Relaxed crystal structures

AgInF4 (C2/c), relaxed in r2SCAN:
{"group": "C2/c", "cell": {"a": 7.593, "b": 11.021, "c": 5.379, "beta": 129.72}, "sites": [["Ag", "4e", 0, 0.1391, 0.25], ["In", "4e", 0, 0.6007, 0.25], ["F", "8f", 0.1829, 0.281, 0.7078], ["F", "8f", 0.2012, 0.4647, 0.2363]]}

AuBF4 (Cmcm), relaxed in r2SCAN:
{"group": "Cmcm", "cell": {"a": 7.306, "b": 8.905, "c": 5.608}, "sites": [["Au", "4a", 0, 0, 0], ["B", "4c", 0, 0.3348, 0.25], ["F", "8f", 0, 0.2377, 0.0415], ["F", "8g", 0.1567, 0.4173, 0.25]]}

AuBF4 (Ccc2), relaxed in r2SCAN:
{"group": "Ccc2", "cell": {"a": 9.614, "b": 7.333, "c": 5.686}, "sites": [["Au", "4a", 0, 0, 0], ["B", "4c", 0.25, 0.25, 0.1485], ["F", "8d", 0.1309, 0.2319, -0.0078], ["F", "8d", 0.2642, 0.0948, 0.277]]}

AgAuF4 (P4/mbm), relaxed in r2SCAN:
{"group": "P4/mbm", "cell": {"a": 5.63, "c": 5.588}, "sites": [["Ag", "2a", 0, 0, 0], ["Au", "2c", 0, 0.5, 0.5], ["F", "8k", 0.1731, 0.6731, 0.2533]]}

CuBF4 (Cmcm), relaxed in r2SCAN:
{"group": "Cmcm", "cell": {"a": 6.458, "b": 8.037, "c": 5.512}, "sites": [["Cu", "4a", 0, 0, 0], ["B", "4c", 0, 0.3449, 0.25], ["F", "8f", 0, 0.2399, 0.0408], ["F", "8g", 0.1767, 0.4411, 0.25]]}

AuScF4 (Imma), relaxed in r2SCAN:
{"group": "Imma", "cell": {"a": 5.774, "b": 14.98, "c": 4.952}, "sites": [["Au", "4e", 0, 0.25, 0.2099], ["Sc", "4a", 0, 0, 0], ["F", "8g", 0.25, 0.5459, 0.25], ["F", "8h", 0, 0.1149, 0.2091]]}
